Relaxed structures from a DFT study of CCH2CHCCCH2CHC adsorbed on Ir(111)

They can include metastable forms and reference structures, such as a clean host or a free molecule. Learned potentials proposed many of the starting structures, and made any amorphous part.

A slab (C8H6Ir96), relaxed in rev-vdW-DF2 with the first 64 atoms held:
110
Lattice="10.9144 0 0 -5.4572 9.4522 0 0 0 27.5" pbc="T T F"
Ir 1.364 0.788 6
Ir 4.093 0.788 6
Ir 6.822 0.788 6
Ir 9.55 0.788 6
Ir 0 3.151 6
Ir 2.729 3.151 6
Ir 5.457 3.151 6
Ir 8.186 3.151 6
Ir -1.364 5.514 6
Ir 1.364 5.514 6
Ir 4.093 5.514 6
Ir 6.822 5.514 6
Ir -2.729 7.877 6
Ir 0 7.877 6
Ir 2.729 7.877 6
Ir 5.457 7.877 6
Ir 0 0 8.228
Ir 2.729 0 8.228
Ir 5.457 0 8.228
Ir 8.186 0 8.228
Ir -1.364 2.363 8.228
Ir 1.364 2.363 8.228
Ir 4.093 2.363 8.228
Ir 6.822 2.363 8.228
Ir -2.729 4.726 8.228
Ir 0 4.726 8.228
Ir 2.729 4.726 8.228
Ir 5.457 4.726 8.228
Ir -4.093 7.089 8.228
Ir -1.364 7.089 8.228
Ir 1.364 7.089 8.228
Ir 4.093 7.089 8.228
Ir 0 1.575 10.456
Ir 2.729 1.575 10.456
Ir 5.457 1.575 10.456
Ir 8.186 1.575 10.456
Ir -1.364 3.938 10.456
Ir 1.364 3.938 10.456
Ir 4.093 3.938 10.456
Ir 6.822 3.938 10.456
Ir -2.729 6.301 10.456
Ir 0 6.301 10.456
Ir 2.729 6.301 10.456
Ir 5.457 6.301 10.456
Ir -4.093 8.665 10.456
Ir -1.364 8.665 10.456
Ir 1.364 8.665 10.456
Ir 4.093 8.665 10.456
Ir 1.364 0.788 12.684
Ir 4.093 0.788 12.684
Ir 6.822 0.788 12.684
Ir 9.55 0.788 12.684
Ir 0 3.151 12.684
Ir 2.729 3.151 12.684
Ir 5.457 3.151 12.684
Ir 8.186 3.151 12.684
Ir -1.364 5.514 12.684
Ir 1.364 5.514 12.684
Ir 4.093 5.514 12.684
Ir 6.822 5.514 12.684
Ir -2.729 7.877 12.684
Ir 0 7.877 12.684
Ir 2.729 7.877 12.684
Ir 5.457 7.877 12.684
Ir 2.747 0.009 14.895
Ir 1.385 2.365 14.895
Ir 4.112 2.366 14.928
Ir 6.813 2.356 14.915
Ir 9.547 2.36 14.882
Ir 0.005 4.725 14.896
Ir 2.744 4.73 14.906
Ir 5.461 4.718 14.916
Ir 8.183 4.726 14.89
Ir -1.352 7.092 14.904
Ir 1.361 7.093 14.886
Ir 4.09 7.077 14.896
Ir 6.819 7.076 14.92
Ir 0.007 9.449 14.883
Ir 5.461 9.438 14.897
Ir 2.72 9.451 14.894
Ir 0.021 1.569 17.077
Ir 2.694 1.6 17.077
Ir 8.26 1.576 17.07
Ir -1.363 3.927 17.073
Ir 1.345 3.901 17.078
Ir 0.02 6.246 17.07
Ir -2.706 6.296 17.075
Ir 1.435 8.608 17.145
Ir -4.058 8.672 17.077
Ir 4.104 8.704 17.078
Ir 5.47 1.553 17.218
Ir 6.87 3.922 17.174
Ir 2.684 6.305 17.165
Ir 5.536 6.369 17.196
Ir -1.396 8.618 17.159
Ir 4.138 3.918 17.35
C 3.973 5.62 18.442
C 0.027 9.303 18.387
C 5.693 3.704 18.865
C 5.639 2.302 19.109
C 5.001 5.985 19.344
C 5.522 0.012 19.889
C 5.718 4.794 19.919
H 4.936 6.913 19.92
C 5.654 1.474 20.178
H 6.756 5.028 20.207
H 0.902 8.875 20.309
H -0.86 9.04 20.331
H 5.186 4.45 20.83
H 5.755 1.834 21.207

A slab (C8H6Ir96), relaxed in rev-vdW-DF2 with the first 64 atoms held:
110
Lattice="10.9144 0 0 -5.4572 9.4522 0 0 0 27.5" pbc="T T F"
Ir 1.364 0.788 6
Ir 4.093 0.788 6
Ir 6.822 0.788 6
Ir 9.55 0.788 6
Ir 0 3.151 6
Ir 2.729 3.151 6
Ir 5.457 3.151 6
Ir 8.186 3.151 6
Ir -1.364 5.514 6
Ir 1.364 5.514 6
Ir 4.093 5.514 6
Ir 6.822 5.514 6
Ir -2.729 7.877 6
Ir 0 7.877 6
Ir 2.729 7.877 6
Ir 5.457 7.877 6
Ir 0 0 8.228
Ir 2.729 0 8.228
Ir 5.457 0 8.228
Ir 8.186 0 8.228
Ir -1.364 2.363 8.228
Ir 1.364 2.363 8.228
Ir 4.093 2.363 8.228
Ir 6.822 2.363 8.228
Ir -2.729 4.726 8.228
Ir 0 4.726 8.228
Ir 2.729 4.726 8.228
Ir 5.457 4.726 8.228
Ir -4.093 7.089 8.228
Ir -1.364 7.089 8.228
Ir 1.364 7.089 8.228
Ir 4.093 7.089 8.228
Ir 0 1.575 10.456
Ir 2.729 1.575 10.456
Ir 5.457 1.575 10.456
Ir 8.186 1.575 10.456
Ir -1.364 3.938 10.456
Ir 1.364 3.938 10.456
Ir 4.093 3.938 10.456
Ir 6.822 3.938 10.456
Ir -2.729 6.301 10.456
Ir 0 6.301 10.456
Ir 2.729 6.301 10.456
Ir 5.457 6.301 10.456
Ir -4.093 8.665 10.456
Ir -1.364 8.665 10.456
Ir 1.364 8.665 10.456
Ir 4.093 8.665 10.456
Ir 1.364 0.788 12.684
Ir 4.093 0.788 12.684
Ir 6.822 0.788 12.684
Ir 9.55 0.788 12.684
Ir 0 3.151 12.684
Ir 2.729 3.151 12.684
Ir 5.457 3.151 12.684
Ir 8.186 3.151 12.684
Ir -1.364 5.514 12.684
Ir 1.364 5.514 12.684
Ir 4.093 5.514 12.684
Ir 6.822 5.514 12.684
Ir -2.729 7.877 12.684
Ir 0 7.877 12.684
Ir 2.729 7.877 12.684
Ir 5.457 7.877 12.684
Ir 0.001 0.002 14.891
Ir 2.715 0.005 14.894
Ir 8.2 0 14.889
Ir -1.354 2.354 14.899
Ir 1.372 2.354 14.896
Ir 4.09 2.376 14.908
Ir 6.816 2.36 14.899
Ir 0.012 4.722 14.893
Ir 2.735 4.728 14.91
Ir 5.442 4.721 14.904
Ir 8.18 4.723 14.902
Ir -1.36 7.087 14.894
Ir 1.387 7.083 14.919
Ir 4.11 7.088 14.919
Ir 6.813 7.088 14.876
Ir -0.001 9.449 14.906
Ir 2.814 1.511 17.145
Ir 5.484 1.567 17.09
Ir 8.164 1.585 17.073
Ir 6.863 3.896 17.086
Ir -1.363 3.954 17.064
Ir 1.338 3.962 17.119
Ir -2.722 6.291 17.077
Ir -0.005 6.303 17.071
Ir -4.023 8.59 17.124
Ir -1.351 8.638 17.081
Ir 1.376 8.675 17.08
Ir -0.032 1.626 17.221
Ir 5.526 6.248 17.153
Ir 2.672 6.376 17.223
Ir 4.079 8.677 17.182
Ir 4.089 3.872 17.378
C 4.243 5.58 18.45
C -5.374 9.35 18.366
C 1.929 2.398 18.738
C 2.558 3.665 18.828
C 0.65 1.931 19.278
C 3.218 5.927 19.362
C 0.394 0.479 19.721
H 0.078 2.688 19.829
C 2.514 4.712 19.918
H 3.282 6.84 19.961
H 1.474 4.924 20.22
H -4.213 9.44 20.221
H 10.43 0.445 20.385
H 3.057 4.351 20.815

A slab (C8H6Ir96), relaxed in rev-vdW-DF2 with the first 64 atoms held:
110
Lattice="10.9144 0 0 -5.4572 9.4522 0 0 0 27.5" pbc="T T F"
Ir 1.364 0.788 6
Ir 4.093 0.788 6
Ir 6.822 0.788 6
Ir 9.55 0.788 6
Ir 0 3.151 6
Ir 2.729 3.151 6
Ir 5.457 3.151 6
Ir 8.186 3.151 6
Ir -1.364 5.514 6
Ir 1.364 5.514 6
Ir 4.093 5.514 6
Ir 6.822 5.514 6
Ir -2.729 7.877 6
Ir 0 7.877 6
Ir 2.729 7.877 6
Ir 5.457 7.877 6
Ir 0 0 8.228
Ir 2.729 0 8.228
Ir 5.457 0 8.228
Ir 8.186 0 8.228
Ir -1.364 2.363 8.228
Ir 1.364 2.363 8.228
Ir 4.093 2.363 8.228
Ir 6.822 2.363 8.228
Ir -2.729 4.726 8.228
Ir 0 4.726 8.228
Ir 2.729 4.726 8.228
Ir 5.457 4.726 8.228
Ir -4.093 7.089 8.228
Ir -1.364 7.089 8.228
Ir 1.364 7.089 8.228
Ir 4.093 7.089 8.228
Ir 0 1.575 10.456
Ir 2.729 1.575 10.456
Ir 5.457 1.575 10.456
Ir 8.186 1.575 10.456
Ir -1.364 3.938 10.456
Ir 1.364 3.938 10.456
Ir 4.093 3.938 10.456
Ir 6.822 3.938 10.456
Ir -2.729 6.301 10.456
Ir 0 6.301 10.456
Ir 2.729 6.301 10.456
Ir 5.457 6.301 10.456
Ir -4.093 8.665 10.456
Ir -1.364 8.665 10.456
Ir 1.364 8.665 10.456
Ir 4.093 8.665 10.456
Ir 1.364 0.788 12.684
Ir 4.093 0.788 12.684
Ir 6.822 0.788 12.684
Ir 9.55 0.788 12.684
Ir 0 3.151 12.684
Ir 2.729 3.151 12.684
Ir 5.457 3.151 12.684
Ir 8.186 3.151 12.684
Ir -1.364 5.514 12.684
Ir 1.364 5.514 12.684
Ir 4.093 5.514 12.684
Ir 6.822 5.514 12.684
Ir -2.729 7.877 12.684
Ir 0 7.877 12.684
Ir 2.729 7.877 12.684
Ir 5.457 7.877 12.684
Ir 2.724 0.01 14.899
Ir 5.455 0.002 14.908
Ir -1.365 2.365 14.899
Ir 1.375 2.372 14.896
Ir 4.097 2.354 14.907
Ir 6.816 2.356 14.891
Ir -2.727 4.723 14.899
Ir 0.015 4.736 14.91
Ir 2.733 4.734 14.917
Ir 5.45 4.722 14.91
Ir -4.09 7.085 14.883
Ir -1.356 7.087 14.916
Ir 1.352 7.095 14.89
Ir 4.084 7.071 14.907
Ir 2.728 9.44 14.883
Ir 5.452 9.445 14.895
Ir 0.025 1.562 17.076
Ir 8.181 1.559 17.067
Ir -1.351 3.944 17.077
Ir 1.342 3.884 17.082
Ir 6.872 3.884 17.085
Ir -2.762 6.268 17.075
Ir -4.163 8.629 17.071
Ir -1.459 8.594 17.104
Ir 1.375 8.654 17.119
Ir 4.092 8.716 17.068
Ir 2.734 1.592 17.231
Ir 5.477 1.614 17.184
Ir 4.093 3.964 17.196
Ir -0.023 6.329 17.195
Ir 5.486 6.291 17.202
Ir 2.723 6.298 17.257
C 4.177 0.772 18.435
C 4.145 5.518 18.491
C 0.768 7.572 18.786
C 1.95 6.808 19.082
C -1.302 9.033 19.232
C -0.087 8.3 19.813
H -2.24 8.841 19.766
C 3.909 5.648 19.974
C 2.637 6.417 20.185
H 3.854 4.639 20.43
H 0.564 9.011 20.359
H 4.772 6.149 20.454
H -0.454 7.567 20.555
H 2.295 6.642 21.202
